Relaxed surfaces of Sr2GeO4 (Pna21)

Miller indices refer to the conventional cell with roughly a = 14.3 Å, b = 5.9 Å, c = 9.9 Å. A slab's termination, or an adsorbate's site, needn't be the most stable one. Unless it was free, the lattice is the bulk crystal's, which may come from another functional.

A (100) slab (8 Ge, 32 O and 16 Sr atoms), relaxed in r2SCAN with the first 24 atoms held:
56
Lattice="5.8771 0 0 0 9.9356 0 0 0 29.8965" pbc="T T F"
O 0.848 1.343 12.55
Sr 4.166 1.413 12.562
O 2.734 9.247 12.567
Ge 4.225 4.83 13.021
O 2.982 3.603 13.198
O 0.043 8.571 13.258
Ge 1.286 9.798 13.435
O 5.673 4.279 13.889
O 3.787 6.311 13.906
Sr 1.227 6.38 13.894
O 4.884 1.129 14.853
O 1.879 0.185 15.043
Sr 1.339 2.705 14.965
Sr 4.132 8.618 15.074
O 1.683 5.019 16.185
Sr 4.253 4.969 16.171
O 5.749 7.176 16.373
Ge 4.538 1.528 16.51
O 3.207 2.636 16.733
O 2.67 7.604 16.876
Ge 1.339 6.496 17.1
O 0.128 2.208 17.236
Sr 1.624 0.002 17.438
O 4.194 0.052 17.424
O 3.879 0.76 7.812
Sr 4.666 8.481 8.122
O 0.964 5.124 9.073
O 3.393 6.766 9.118
Sr 4.503 4.506 9.151
O 0.825 8.032 9.307
Ge 4.272 1.352 9.383
O 5.714 2.319 9.656
Ge 1.708 6.565 9.714
O 3.008 2.246 10.24
Sr 1.324 0.307 10.295
O 4.589 9.785 10.309
Sr 1.252 3.731 11.269
O 4.803 5.114 11.408
O 1.904 6.288 11.456
Sr 4.228 7.628 11.539
Sr 1.704 3.68 18.502
O 3.925 5.057 18.636
O 0.959 6.098 18.739
Sr 4.544 7.569 18.744
O 0.423 9.171 19.56
Sr 4.598 1.054 19.732
O 2.127 1.543 19.8
Ge 4.286 4.759 20.345
O 3.043 8.869 20.419
O 5.266 3.294 20.569
Ge 1.66 9.927 20.586
Sr 1.496 6.767 20.899
O 2.648 4.534 21.045
O 5.032 6.178 21.025
Sr 1.274 2.823 21.906
O 0.974 0.49 22.09

A (010) slab (16 Ge, 64 O and 32 Sr atoms), relaxed in r2SCAN with the first 48 atoms held:
112
Lattice="9.9356 0 0 0 14.3065 0 0 0 27.411" pbc="T T F"
O 6.311 4.255 11.615
O 5.153 8.915 11.826
O 1.129 12.355 11.76
Sr 1.413 2.911 11.994
Sr 8.618 5.423 11.961
O 0.052 7.773 12.022
Sr 7.673 1.84 12.106
Ge 4.83 3.37 12.053
Sr 4.969 6.52 12.082
Ge 1.528 14.011 12.106
Ge 1.528 6.858 12.367
Sr 7.673 8.993 12.366
Ge 4.83 10.523 12.419
Sr 4.969 13.673 12.391
O 0.052 0.619 12.45
Sr 1.413 10.064 12.478
Sr 8.618 12.576 12.512
O 5.153 1.761 12.646
O 1.129 5.202 12.713
O 6.311 11.408 12.857
O 2.636 14.235 13.437
O 4.279 4.237 13.501
O 7.176 6.722 13.577
O 8.571 3.607 13.748
O 3.603 10.699 13.663
O 2.208 7.585 13.834
O 9.247 10.069 13.91
O 7.604 0.071 13.974
O 1.343 2.898 14.554
O 6.097 9.105 14.698
O 0.185 12.545 14.765
Sr 3.65 1.73 14.899
Sr 6.38 4.242 14.933
Sr 0.002 0.633 15.02
Ge 9.798 3.784 14.992
Sr 2.705 5.313 15.045
Ge 6.496 7.448 15.044
O 5.019 13.687 14.961
Ge 6.496 0.295 15.305
Sr 0.002 7.787 15.329
Sr 2.705 12.466 15.305
O 5.019 6.534 15.389
Ge 9.798 10.937 15.358
Sr 6.38 11.396 15.417
Sr 3.65 8.884 15.45
O 0.185 5.392 15.585
O 6.097 1.951 15.651
O 1.343 10.052 15.796
O 8.859 2.835 8.009
O 7.338 6.363 8.018
O 9.044 9.873 8.208
O 7.269 13.542 8.196
O 5.85 8.946 8.663
Sr 9.295 0.342 8.832
Sr 7.004 11.063 8.826
O 0.327 12.46 8.823
O 1.675 3.007 8.894
Ge 0.052 3.636 9.047
Sr 6.952 4.041 8.958
O 0.284 5.391 9.137
Ge 6.307 7.292 9.06
Sr 9.293 7.598 9.062
Sr 3.582 1.644 9.229
O 6.061 1.816 9.226
Ge 6.273 0.057 9.362
Sr 2.732 5.263 9.392
O 4.8 6.444 9.426
Ge 9.922 10.823 9.386
O 4.643 13.737 9.437
Sr 2.616 12.426 9.657
Sr 3.723 8.933 9.827
O 1.525 10.048 9.833
O 2.147 0.421 10.626
O 7.299 7.24 10.567
O 9.259 3.276 10.662
O 8.734 10.786 10.733
O 3.614 3.5 10.816
O 7.154 14.079 10.894
O 4.17 11.258 10.966
O 2.674 7.035 11.057
O 9.138 3.048 16.445
O 7.642 7.272 16.354
O 2.186 0.227 16.517
O 8.581 10.807 16.595
O 3.766 3.521 16.678
O 4.291 11.03 16.749
O 2.331 7.066 16.844
O 7.115 13.886 16.785
O 6.493 4.259 17.578
Sr 8.691 5.374 17.584
Sr 7.584 1.881 17.754
O 9.611 0.57 17.974
Ge 4.954 3.484 18.025
O 9.767 7.863 17.985
Sr 7.699 9.043 18.019
Ge 1.305 14.25 18.049
O 1.093 12.491 18.185
Sr 8.55 12.663 18.182
Sr 4.325 6.709 18.349
O 5.252 8.916 18.274
Ge 1.34 7.015 18.351
Ge 5.019 10.671 18.364
Sr 1.985 10.266 18.453
O 6.643 11.3 18.517
O 5.294 1.847 18.588
Sr 2.036 3.243 18.584
Sr 4.328 13.965 18.579
O 0.882 5.36 18.748
O 2.301 0.764 19.215
O 4.077 4.434 19.203
O 2.37 7.944 19.393
O 3.891 11.471 19.402

A (001) slab (16 Ge, 64 O and 32 Sr atoms), relaxed in r2SCAN with the first 56 atoms held:
112
Lattice="5.8771 0 0 0 14.3065 0 0 0 34.3732" pbc="T T F"
Sr 4.683 1.73 12.715
O 2.896 3.546 12.668
Sr 4.132 8.884 12.715
O 0.043 10.699 12.668
O 0.204 4.237 13.344
O 2.734 11.391 13.344
Ge 1.653 3.37 13.895
Ge 1.286 10.523 13.895
Sr 1.624 6.52 14.034
Sr 1.315 13.673 14.034
O 4.194 6.534 14.084
O 4.622 13.687 14.084
O 1.059 1.761 14.218
O 1.879 8.915 14.218
O 3.931 1.951 15.162
O 4.884 9.105 15.162
Sr 4.65 4.242 15.445
O 2.09 4.255 15.376
O 0.848 11.408 15.376
Sr 4.166 11.396 15.445
Ge 4.277 0.295 15.561
Ge 4.538 7.448 15.561
O 0.128 6.722 16.241
O 2.81 13.875 16.241
O 5.608 0.071 16.668
Sr 1.599 1.84 16.738
O 3.207 7.224 16.668
Sr 1.339 8.993 16.738
O 5.834 3.607 17.636
O 2.982 10.76 17.636
Sr 1.745 5.423 17.683
Sr 1.194 12.576 17.683
O 3.143 2.916 18.312
O 5.673 10.069 18.312
Ge 4.591 3.784 18.863
Ge 4.225 10.937 18.863
Sr 4.563 0.633 19.002
Sr 4.253 7.787 19.002
O 1.255 0.619 19.052
O 1.683 7.773 19.052
O 3.998 5.392 19.185
O 4.818 12.545 19.185
O 0.993 5.202 20.13
O 1.946 12.355 20.13
O 5.029 2.898 20.344
O 3.787 10.052 20.344
Sr 1.711 2.911 20.413
Sr 1.227 10.064 20.413
Ge 1.339 6.858 20.529
Ge 1.6 14.011 20.529
O 3.067 0.431 21.209
O 5.749 7.585 21.209
O 2.67 7.082 21.636
O 0.269 14.235 21.636
Sr 4.538 5.313 21.705
Sr 4.278 12.466 21.705
O 0.242 3.455 7.972
Sr 1.944 5.069 7.963
O 2.697 10.608 7.972
Sr 0.995 12.222 7.963
O 3.252 2.979 8.418
O 5.564 10.132 8.418
Ge 4.73 3.801 8.928
Ge 4.085 10.954 8.928
O 1.14 0.332 8.984
O 1.799 7.485 8.984
Sr 4.519 0.765 9.144
O 4.245 5.494 9.067
Sr 4.296 7.918 9.144
O 4.571 12.648 9.067
O 1.197 5.063 10.313
O 1.742 12.216 10.313
Sr 1.674 2.725 10.382
Sr 1.264 9.878 10.382
O 4.992 2.959 10.507
Ge 1.418 6.764 10.547
O 3.823 10.112 10.507
Ge 1.521 13.918 10.547
O 2.999 0.388 11.168
O 5.816 7.541 11.168
O 2.725 7.14 11.65
O 0.214 14.293 11.65
Sr 4.534 5.271 11.752
Sr 4.282 12.424 11.752
O 2.899 3.595 22.648
O 0.04 10.748 22.648
Sr 4.686 1.695 22.661
Sr 4.13 8.848 22.661
O 0.131 4.107 23.315
O 2.807 11.26 23.315
Ge 1.625 3.297 23.821
Ge 1.313 10.45 23.821
O 4.133 6.621 23.992
O 4.682 13.774 23.992
O 1.28 1.611 24.062
Sr 1.571 6.389 24.097
O 1.658 8.765 24.062
Sr 1.367 13.542 24.097
Sr 4.525 4.43 25.336
Sr 4.29 11.583 25.336
O 4.24 2.029 25.445
O 2.02 4.033 25.372
O 4.576 9.182 25.445
O 0.918 11.187 25.372
Ge 4.572 0.305 25.582
Ge 4.243 7.458 25.582
O 5.695 6.686 26.201
O 3.121 13.84 26.201
O 2.748 7.099 26.366
O 0.191 14.252 26.366
Sr 1.866 1.627 26.456
Sr 1.072 8.78 26.456

A (011) slab (24 Ge, 96 O and 48 Sr atoms), relaxed in r2SCAN with the first 68 atoms held:
168
Lattice="11.5436 0 0 0 14.3065 0 0 0 30.4429" pbc="T T F"
Sr 1.434 1.84 12.403
Sr 7.206 5.313 12.403
O 5.651 10.052 12.356
O 11.423 11.408 12.356
Sr 1.301 8.993 12.626
Sr 7.073 12.466 12.626
Sr 8.093 1.73 12.758
Sr 2.321 5.423 12.758
Sr 7.812 8.884 13.232
Sr 2.041 12.576 13.232
O 6.029 0.431 13.416
O 0.258 6.722 13.416
O 3.469 7.773 13.508
O 9.241 13.687 13.508
O 10.302 9.105 13.831
O 4.53 12.355 13.831
O 3.251 0.619 13.877
O 9.022 6.534 13.877
O 0.423 0.071 13.975
O 6.195 7.082 13.975
Sr 4.654 2.911 14.177
Sr 10.426 4.242 14.177
O 7.142 3.546 14.273
O 1.371 3.607 14.273
Ge 10.469 7.448 14.332
Ge 4.697 14.011 14.332
Ge 10.336 0.295 14.557
Ge 4.564 6.858 14.557
Sr 4.408 10.064 14.594
Sr 10.18 11.396 14.594
O 9.817 1.951 14.651
O 4.045 5.202 14.651
O 1.87 10.069 14.756
O 7.642 11.391 14.756
O 7.959 8.915 15.937
O 2.187 12.545 15.937
Ge 7.566 3.37 15.968
Ge 1.794 3.784 15.968
O 10.744 7.224 16.042
O 4.973 14.235 16.042
Sr 1.899 0.633 16.063
Sr 7.671 6.52 16.063
O 4.403 7.585 16.166
O 10.174 13.875 16.166
O 3.292 2.898 16.345
O 9.063 4.255 16.345
Sr 1.742 7.787 16.33
Ge 7.379 10.523 16.283
Ge 1.607 10.937 16.283
Sr 7.514 13.673 16.33
O 7.541 1.761 16.643
O 1.77 5.392 16.643
O 5.69 10.699 16.728
O 11.462 10.76 16.728
O 0.582 2.916 16.934
O 6.354 4.237 16.934
O 2.659 10.052 17.414
O 8.431 11.408 17.414
Sr 9.985 1.84 17.461
Sr 4.213 5.313 17.461
Sr 9.853 8.993 17.685
Sr 4.081 12.466 17.685
Sr 5.101 1.73 17.817
Sr 10.873 5.423 17.817
Sr 4.82 8.884 18.291
Sr 10.592 12.576 18.291
O 3.037 0.431 18.474
O 8.809 6.722 18.474
Sr 10.793 1.286 8.018
Sr 5.021 5.868 8.018
O 8.554 0.84 8.29
O 2.783 6.314 8.29
Sr 10.724 8.857 8.436
Sr 4.952 12.603 8.436
O 8.496 8.223 8.461
O 2.724 13.237 8.461
O 1.602 9.055 8.657
O 7.374 12.404 8.657
O 1.603 1.77 8.758
O 7.375 5.383 8.758
O 5.892 0.514 9.008
O 0.12 6.64 9.008
Sr 7.557 2.995 9.118
Sr 1.785 4.158 9.118
O 10.15 3.288 9.19
O 4.378 3.865 9.19
Ge 1.719 7.383 9.185
O 5.922 7.708 9.213
O 0.15 13.752 9.213
Ge 7.491 14.077 9.185
Ge 1.778 0.115 9.338
Ge 7.549 7.038 9.338
Sr 7.325 10.157 9.545
Sr 1.553 11.303 9.545
O 4.795 10.383 9.641
O 10.567 11.077 9.641
Ge 10.527 3.233 10.888
Ge 4.755 3.921 10.888
O 2.158 7.255 10.902
O 7.93 14.205 10.902
O 8.054 7.156 11.034
O 10.926 8.802 11.027
O 5.155 12.657 11.027
O 2.282 14.303 11.034
Sr 4.75 0.714 11.136
Sr 10.522 6.439 11.136
Sr 4.514 7.938 11.146
Sr 10.286 13.522 11.146
O 6.268 3.05 11.268
O 0.496 4.103 11.268
Ge 10.355 10.432 11.263
Ge 4.583 11.028 11.263
O 10.627 1.608 11.516
O 4.855 5.545 11.516
O 8.669 10.7 11.712
O 2.897 10.76 11.712
O 3.524 3.1 11.867
O 9.296 4.053 11.867
O 0.416 7.728 18.717
O 6.188 13.732 18.717
O 7.31 9.157 18.825
O 1.538 12.303 18.825
O 8.966 0.026 19.013
O 3.194 7.127 19.013
O 0.324 0.534 19.068
O 6.095 6.619 19.068
Sr 1.689 2.787 19.238
Sr 7.461 4.367 19.238
O 4.098 3.529 19.327
O 9.87 3.625 19.327
Ge 7.554 7.556 19.461
Sr 1.401 9.997 19.546
Sr 7.172 11.462 19.546
Ge 1.782 13.903 19.461
Ge 7.376 0.396 19.645
O 6.894 2.06 19.585
O 1.122 5.093 19.585
Ge 1.604 6.757 19.645
O 10.434 10.31 19.688
O 4.662 11.15 19.688
Ge 4.512 3.451 21.049
Ge 10.284 3.702 21.049
Sr 10.434 0.641 21.064
Sr 4.662 6.512 21.064
O 7.969 7.663 21.167
Sr 10.495 7.706 21.23
O 2.197 13.797 21.167
Sr 4.723 13.754 21.23
O 0.294 2.856 21.289
O 6.066 4.297 21.289
O 1.446 7.242 21.323
O 5.035 8.867 21.312
Ge 4.326 10.486 21.304
Ge 10.098 10.974 21.304
O 10.807 12.593 21.312
O 7.218 14.217 21.323
O 2.619 10.479 21.578
O 8.391 10.981 21.578
O 4.615 1.83 21.7
O 10.387 5.323 21.7
O 9.207 2.618 21.907
O 3.436 4.536 21.907
Sr 6.984 2.216 22.21
Sr 1.212 4.938 22.21
O 11.052 9.997 22.397
O 5.28 11.463 22.397
Sr 6.989 9.476 22.536
Sr 1.217 11.984 22.536
